Relaxed structures: P42/mnm TiO2(110) on F-43m CdTe(110)

3 cells of TiO2(110) on 2 of CdTe(110), with [1-10] along [001]; the film is strained by +4.0% and +0.6% in the plane and −1.2% along its normal. The learned potential PET-MAD placed the film on the substrate, for up to three pairs of terminations. DFT then relaxed up to 6 Å on each side of the interface, with the rest of the substrate held and the rest of the film rigid, and the same atoms of each slab alone.

The slab of F-43m CdTe(110) alone (20 Cd and 20 Te atoms), relaxed in r2SCAN+rVV10:
40
Lattice="0 6.5269 0 -9.2304 0 0 0 0 34.56" pbc="T T F"
Te -4.618 5.041 6.7
Te -0.002 5.041 6.7
Cd -6.927 3.733 7.506
Cd -2.311 3.733 7.506
Cd -4.616 6.459 9.12
Cd -0.001 6.459 9.12
Te -6.926 1.579 9.248
Te -2.31 1.579 9.248
Cd -6.923 3.264 11.51
Cd -2.308 3.264 11.51
Te -4.615 4.895 11.51
Te 0 4.895 11.51
Cd -4.615 0 13.818
Cd 0 0 13.818
Te -6.923 1.632 13.818
Te -2.308 1.632 13.818
Cd -6.923 3.264 16.126
Cd -2.308 3.264 16.126
Te -4.615 4.895 16.126
Te 0 4.895 16.126
Cd -4.615 0 18.433
Cd 0 0 18.433
Te -6.923 1.632 18.433
Te -2.308 1.632 18.433
Cd -6.923 3.264 20.741
Cd -2.308 3.264 20.741
Te -4.615 4.895 20.741
Te 0 4.895 20.741
Cd -4.615 0 23.049
Cd 0 0 23.049
Te -6.923 1.632 23.049
Te -2.308 1.632 23.049
Te -4.62 4.84 25.308
Te -0.005 4.84 25.308
Cd -6.927 3.196 25.442
Cd -2.312 3.196 25.442
Cd -4.618 0.476 27.039
Cd -0.003 0.476 27.039
Te -6.926 1.775 27.86
Te -2.311 1.775 27.86
